Relaxed point defects in Cu2SiZnSe2Te2 (C2)

Each is one defect in a periodic cell, named by the atoms that it adds and removes. Nearby atoms may have rearranged, and its site needn't be the most stable one. Unless it was free, the lattice is the bulk crystal's, which may come from another functional.

One Cu vacancy (Cu15Se16Si8Te16Zn8), relaxed in r2SCAN:
63
Lattice="-8.1619 0 8.2319 4.081 -11.3679 -4.1159 20.3905 -22.7357 -4.1314" pbc="T T T"
Zn 22.405 -31.559 -6.232
Te 20.338 -29.953 -6.179
Zn 18.426 -25.766 -6.173
Te 16.258 -24.278 -6.166
Se 18.161 -21.532 -4.164
Cu 16.329 -28.461 -4.104
Se 18.449 -27.158 -4.097
Si 16.24 -22.758 -4.129
Se 14.278 -21.478 -4.101
Si 12.246 -17.099 -4.12
Se 10.288 -15.81 -4.101
Te 4.024 -12.776 -2.166
Te 16.265 -29.984 -2.052
Zn 14.27 -25.827 -2.062
Te 12.177 -24.27 -2.059
Te 16.354 -24.267 -2.089
Zn 10.195 -20.159 -2.066
Cu 14.265 -20.177 -2.065
Te 8.109 -18.577 -2.064
Te 12.281 -18.577 -2.068
Cu 10.195 -14.503 -2.066
Zn 6.046 -14.398 -2.075
Te 8.213 -12.911 -2.082
Cu 6.137 -8.834 -2.086
Te 4.125 -7.249 -2.08
Cu 12.234 -28.436 -0.001
Se 14.366 -27.156 0.031
Cu 8.205 -22.778 0.004
Si 12.247 -22.829 0.025
Se 10.309 -21.49 0.02
Se 14.18 -21.491 -0.039
Si 8.144 -17.099 -0.011
Se 6.203 -15.78 0.002
Se 10.102 -15.81 -0.03
Si 4.063 -11.461 -0.041
Cu 8.105 -11.41 -0.02
Se 2.129 -10.123 0.023
Se 6 -10.122 -0.035
Si 0 -5.734 0
Cu 4.061 -5.725 -0.027
Se 1.941 -4.422 -0.034
Cu 14.208 -25.804 2.044
Te 8.211 -18.569 2.047
Zn 2.039 -14.459 2.046
Te 4.132 -12.902 2.043
Cu 2.044 -8.809 2.049
Te 0.052 -7.217 2.048
Cu 10.173 -20.202 2.071
Zn 6.114 -20.128 2.05
Te 4.018 -18.569 2.054
Cu 6.114 -14.501 2.05
Te -0.044 -12.899 2.073
Zn -2.015 -8.823 2.1
Cu -1.98 -3.069 2.057
Te 12.285 -24.144 2.151
Se 6.025 -15.78 4.098
Si 0.069 -11.39 4.113
Se -1.851 -10.164 4.148
Se 2.031 -10.11 4.086
Si -4.081 -5.744 4.116
Cu -0.006 -5.7 4.101
Se -2.138 -4.421 4.07
Cu -4.081 -0.039 4.116
